Relaxed structures from a DFT study of H2O adsorbed on amorphous SiO2 with 4.1 OH per nm²

They can include metastable forms and reference structures, such as a clean host or a free molecule. Learned potentials proposed many of the starting structures, and made any amorphous part.

A slab (H14O61Si29), relaxed in r2SCAN+rVV10 with the first 34 atoms held:
104
Lattice="12.0481 0 0 -0.1842 12.0409 0 0 0 28" pbc="T T F"
H 6.495 8.504 5
H 1.397 2.37 5.221
H 5.891 4.253 5.189
H 11.44 11.547 5.236
O 0.269 11.591 5.618
O 0.771 2.226 5.933
O 8.161 3.645 6.092
H 10.633 4.226 6.212
Si 6.606 3.958 6.436
Si 6.571 8.685 6.449
Si 0.771 0.764 6.654
O 7.192 10.182 6.744
H 2.94 4.14 6.884
Si 9.444 3.98 7.027
O 5.941 2.668 7.147
O 7.549 7.546 7.092
O 5.076 8.57 7.086
O 2.237 0.405 7.21
O 6.488 5.182 7.481
O 9.145 0.083 7.704
O 11.695 0.874 7.784
O 9.067 5.368 7.81
O 3.884 10.753 7.875
O 9.703 2.679 7.951
Si 7.654 6.183 7.968
Si 7.948 10.878 8
Si 3.326 0.06 8.346
Si 10.2 1.178 8.301
Si 4.285 9.267 8.312
O 8.806 9.659 8.647
O 2.967 8.441 8.835
O 6.863 11.426 9.101
O 5.329 9.28 9.562
O 2.308 11.819 9.685
Si 3.027 4.301 8.328
O 3.034 5.896 8.449
O 4.47 1.165 8.661
Si 5.37 2.512 8.67
O 4.391 3.747 8.989
O 1.818 3.607 9.162
O 7.319 6.419 9.534
Si 2.861 7.017 9.569
O 6.53 2.615 9.813
O 10.354 1.096 9.901
Si 9.195 9.468 10.214
O 1.42 6.756 10.271
O 11.729 3.283 10.534
O 10.681 9.994 10.495
O 4.14 7.029 10.578
Si 1.295 3.313 10.665
O 9.001 7.955 10.71
Si 7.109 11.491 10.705
O 9.041 3.183 10.772
Si 10.451 2.371 10.902
Si 4.965 8.403 10.913
O 7.977 0.859 11.034
Si 7.612 2.431 11.013
Si 7.656 7.077 10.967
Si 2.007 0.278 11.141
O 8.179 10.359 11.105
O 1.939 1.917 11.228
O 0.328 11.787 11.365
O 6.412 8 11.49
O 1.68 4.556 11.673
Si 1.173 6.12 11.747
O 5.866 11.332 11.727
O 3.97 9.261 11.848
Si 11.434 10.565 11.803
O 7.939 6.04 12.164
O 11.707 6.157 12.329
O 0.248 9.315 12.346
O 2.756 11.621 12.271
O 10.736 1.831 12.391
O 7.141 2.749 12.526
O 1.967 7.169 12.712
O 10.376 11.214 12.88
Si 3.368 10.274 12.959
Si 10.307 0.693 13.445
Si 1.171 8.446 13.367
H 7.994 10.356 13.438
Si 5.955 11.277 13.381
Si 8.248 6.444 13.727
O 9.697 7.204 13.735
O 8.767 0.937 13.821
H 1.381 3.356 13.807
Si 11.184 6.595 13.836
O 7.128 10.249 13.849
Si 7.397 1.852 13.886
O 2.281 9.494 13.883
O 4.569 10.687 13.937
O 6.246 0.724 13.961
H 7.01 8.295 14.151
O 7.101 7.357 14.373
O 0.137 7.763 14.41
H 0.366 2.493 14.599
O 0.808 3.358 14.58
O 8.401 5.089 14.612
O 11.308 0.966 14.706
H 11.795 4.583 14.729
O 11.113 5.306 14.801
H 9.328 4.939 14.884
H 7.595 3.698 15.077
O 7.334 2.76 15.189
H 11.225 0.446 15.507

A slab (H14O61Si29), relaxed in r2SCAN+rVV10 with the first 34 atoms held:
104
Lattice="12.0481 0 0 -0.1842 12.0409 0 0 0 28" pbc="T T F"
H 6.495 8.504 5
H 1.397 2.37 5.221
H 5.891 4.253 5.189
H 11.44 11.547 5.236
O 0.269 11.591 5.618
O 0.771 2.226 5.933
O 8.161 3.645 6.092
H 10.633 4.226 6.212
Si 6.606 3.958 6.436
Si 6.571 8.685 6.449
Si 0.771 0.764 6.654
O 7.192 10.182 6.744
H 2.94 4.14 6.884
Si 9.444 3.98 7.027
O 5.941 2.668 7.147
O 7.549 7.546 7.092
O 5.076 8.57 7.086
O 2.237 0.405 7.21
O 6.488 5.182 7.481
O 9.145 0.083 7.704
O 11.695 0.874 7.784
O 9.067 5.368 7.81
O 3.884 10.753 7.875
O 9.703 2.679 7.951
Si 7.654 6.183 7.968
Si 7.948 10.878 8
Si 3.326 0.06 8.346
Si 10.2 1.178 8.301
Si 4.285 9.267 8.312
O 8.806 9.659 8.647
O 2.967 8.441 8.835
O 6.863 11.426 9.101
O 5.329 9.28 9.562
O 2.308 11.819 9.685
Si 3.011 4.29 8.332
O 2.999 5.885 8.466
O 4.471 1.164 8.661
Si 5.366 2.515 8.669
O 4.385 3.748 8.987
O 1.808 3.573 9.153
O 7.32 6.418 9.535
Si 2.847 7.021 9.573
O 6.529 2.62 9.811
O 10.357 1.1 9.901
Si 9.194 9.468 10.214
O 1.403 6.804 10.281
O 10.682 9.992 10.494
O 11.736 3.283 10.563
O 4.135 7.027 10.574
Si 1.306 3.311 10.676
O 8.998 7.957 10.714
Si 7.108 11.492 10.704
O 9.044 3.183 10.775
Si 10.455 2.37 10.909
Si 4.961 8.399 10.91
O 7.975 0.86 11.031
Si 7.612 2.432 11.008
Si 7.654 7.077 10.967
Si 2.009 0.28 11.141
O 8.178 10.36 11.106
O 1.951 1.913 11.226
O 0.33 11.784 11.37
O 6.407 7.995 11.491
O 1.718 4.584 11.623
Si 1.181 6.122 11.743
O 5.865 11.333 11.727
O 3.97 9.257 11.85
Si 11.437 10.561 11.801
O 7.939 6.041 12.166
O 11.717 6.144 12.338
O 0.247 9.309 12.346
O 2.757 11.618 12.271
O 10.715 1.818 12.399
O 7.138 2.746 12.523
O 1.972 7.165 12.722
O 10.373 11.201 12.879
Si 3.365 10.271 12.957
Si 10.287 0.676 13.442
Si 1.172 8.443 13.368
H 7.982 10.349 13.419
Si 5.948 11.277 13.379
Si 8.254 6.442 13.726
O 9.705 7.195 13.738
O 8.745 0.912 13.818
Si 11.193 6.589 13.838
O 7.124 10.253 13.85
Si 7.387 1.845 13.879
O 2.28 9.493 13.886
O 4.565 10.683 13.939
O 6.227 0.726 13.962
H 7.01 8.29 14.147
O 0.716 3.29 14.397
O 7.111 7.356 14.38
O 0.14 7.761 14.415
H 0.294 2.434 14.587
O 8.403 5.086 14.613
O 11.265 0.943 14.727
H 1.611 3.239 14.74
H 11.78 4.57 14.72
O 11.123 5.307 14.82
H 9.33 4.939 14.889
H 7.602 3.692 15.063
O 7.335 2.757 15.183
H 11.108 0.46 15.541

A slab (H14O61Si29), relaxed in r2SCAN+rVV10 with the first 34 atoms held:
104
Lattice="12.0481 0 0 -0.1842 12.0409 0 0 0 28" pbc="T T F"
H 6.495 8.504 5
H 1.397 2.37 5.221
H 5.891 4.253 5.189
H 11.44 11.547 5.236
O 0.269 11.591 5.618
O 0.771 2.226 5.933
O 8.161 3.645 6.092
H 10.633 4.226 6.212
Si 6.606 3.958 6.436
Si 6.571 8.685 6.449
Si 0.771 0.764 6.654
O 7.192 10.182 6.744
H 2.94 4.14 6.884
Si 9.444 3.98 7.027
O 5.941 2.668 7.147
O 7.549 7.546 7.092
O 5.076 8.57 7.086
O 2.237 0.405 7.21
O 6.488 5.182 7.481
O 9.145 0.083 7.704
O 11.695 0.874 7.784
O 9.067 5.368 7.81
O 3.884 10.753 7.875
O 9.703 2.679 7.951
Si 7.654 6.183 7.968
Si 7.948 10.878 8
Si 3.326 0.06 8.346
Si 10.2 1.178 8.301
Si 4.285 9.267 8.312
O 8.806 9.659 8.647
O 2.967 8.441 8.835
O 6.863 11.426 9.101
O 5.329 9.28 9.562
O 2.308 11.819 9.685
Si 3.01 4.295 8.331
O 3.006 5.892 8.462
O 4.472 1.165 8.661
Si 5.364 2.518 8.667
O 4.38 3.747 8.987
O 1.803 3.594 9.159
O 7.322 6.417 9.537
Si 2.85 7.021 9.574
O 6.53 2.637 9.803
O 10.349 1.089 9.901
Si 9.2 9.474 10.215
O 1.41 6.785 10.287
O 10.689 9.987 10.497
O 11.732 3.264 10.564
O 4.135 7.03 10.578
Si 1.299 3.306 10.674
O 9 7.961 10.714
Si 7.11 11.492 10.705
O 9.051 3.179 10.779
Si 10.454 2.347 10.925
Si 4.961 8.403 10.912
O 7.958 0.869 11.027
Si 7.613 2.442 10.997
Si 7.654 7.085 10.964
Si 2.015 0.28 11.142
O 8.186 10.368 11.103
O 1.957 1.913 11.221
O 0.34 11.779 11.363
O 6.408 8.002 11.489
O 1.692 4.567 11.653
O 5.872 11.33 11.735
Si 1.183 6.117 11.753
Si 11.444 10.561 11.805
O 3.972 9.26 11.852
O 7.934 6.056 12.174
O 0.26 9.3 12.336
O 2.768 11.622 12.269
O 10.717 1.801 12.411
O 11.718 6.134 12.359
O 7.13 2.766 12.512
O 1.973 7.16 12.729
O 10.401 11.199 12.887
Si 3.372 10.278 12.96
Si 1.183 8.45 13.367
Si 5.951 11.29 13.387
Si 10.32 0.662 13.493
H 8.026 10.463 13.581
Si 8.234 6.484 13.728
O 9.701 7.204 13.744
O 8.74 0.901 13.778
Si 7.405 1.836 13.837
Si 11.191 6.619 13.839
O 2.291 9.494 13.888
O 7.129 10.281 13.883
O 4.573 10.686 13.942
O 6.221 0.749 13.958
H 7.034 8.368 14.133
O 7.11 7.429 14.363
O 0.15 7.767 14.42
O 8.336 5.138 14.642
O 11.182 0.802 14.836
O 11.072 5.353 14.858
H 7.564 3.732 14.972
H 11.763 4.7 14.971
H 9.243 4.962 14.956
O 7.438 2.769 15.151
H 10.84 1.458 15.48
H 9.003 2.631 16.087
O 9.943 2.709 16.345
H 9.953 2.669 17.304

A slab (H14O61Si29), relaxed in r2SCAN+rVV10 with the first 34 atoms held:
104
Lattice="12.0481 0 0 -0.1842 12.0409 0 0 0 28" pbc="T T F"
H 6.495 8.504 5
H 1.397 2.37 5.221
H 5.891 4.253 5.189
H 11.44 11.547 5.236
O 0.269 11.591 5.618
O 0.771 2.226 5.933
O 8.161 3.645 6.092
H 10.633 4.226 6.212
Si 6.606 3.958 6.436
Si 6.571 8.685 6.449
Si 0.771 0.764 6.654
O 7.192 10.182 6.744
H 2.94 4.14 6.884
Si 9.444 3.98 7.027
O 5.941 2.668 7.147
O 7.549 7.546 7.092
O 5.076 8.57 7.086
O 2.237 0.405 7.21
O 6.488 5.182 7.481
O 9.145 0.083 7.704
O 11.695 0.874 7.784
O 9.067 5.368 7.81
O 3.884 10.753 7.875
O 9.703 2.679 7.951
Si 7.654 6.183 7.968
Si 7.948 10.878 8
Si 3.326 0.06 8.346
Si 10.2 1.178 8.301
Si 4.285 9.267 8.312
O 8.806 9.659 8.647
O 2.967 8.441 8.835
O 6.863 11.426 9.101
O 5.329 9.28 9.562
O 2.308 11.819 9.685
Si 3.019 4.299 8.328
O 3.034 5.894 8.461
O 4.472 1.163 8.659
Si 5.366 2.513 8.668
O 4.381 3.741 8.991
O 1.8 3.608 9.146
O 7.323 6.423 9.538
Si 2.856 7.023 9.57
O 6.527 2.625 9.809
O 10.354 1.101 9.903
O 1.396 6.778 10.248
Si 9.201 9.477 10.212
O 11.72 3.294 10.542
O 10.686 10.005 10.486
O 4.119 7.039 10.598
Si 1.289 3.315 10.655
O 9.004 7.965 10.717
Si 7.113 11.491 10.702
O 9.037 3.187 10.78
Si 10.448 2.373 10.91
Si 4.937 8.422 10.932
O 7.971 0.865 11.027
Si 7.606 2.434 11.008
Si 7.641 7.11 10.959
Si 2.015 0.287 11.143
O 8.192 10.37 11.104
O 1.934 1.922 11.203
O 0.343 11.772 11.376
O 6.409 8.041 11.476
O 1.686 4.574 11.639
Si 1.161 6.12 11.712
O 3.89 9.36 11.728
O 5.877 11.324 11.728
Si 11.427 10.569 11.805
O 7.917 6.084 12.179
O 11.703 6.132 12.328
O 2.764 11.675 12.296
O 10.73 1.839 12.401
O 0.195 9.286 12.355
O 7.123 2.747 12.522
O 1.948 7.165 12.688
Si 3.36 10.291 12.934
O 10.372 11.222 12.878
Si 1.171 8.454 13.352
Si 5.955 11.261 13.377
Si 10.311 0.702 13.462
H 3.975 6.683 13.54
H 8.025 10.428 13.479
O 4.534 7.455 13.648
Si 8.264 6.478 13.724
O 8.751 0.93 13.8
Si 11.212 6.595 13.824
O 9.726 7.194 13.754
Si 7.385 1.837 13.871
O 2.256 9.523 13.852
O 7.152 10.254 13.854
O 4.578 10.647 13.915
O 6.234 0.709 13.962
H 5.364 7.165 14.051
H 7.13 8.401 14.17
O 7.173 7.453 14.397
O 0.172 7.735 14.418
O 8.344 5.123 14.621
O 11.262 0.962 14.746
H 11.811 4.644 14.845
O 11.112 5.3 14.814
H 9.245 4.931 14.928
H 7.539 3.692 15.055
O 7.318 2.75 15.178
H 11.19 0.387 15.508
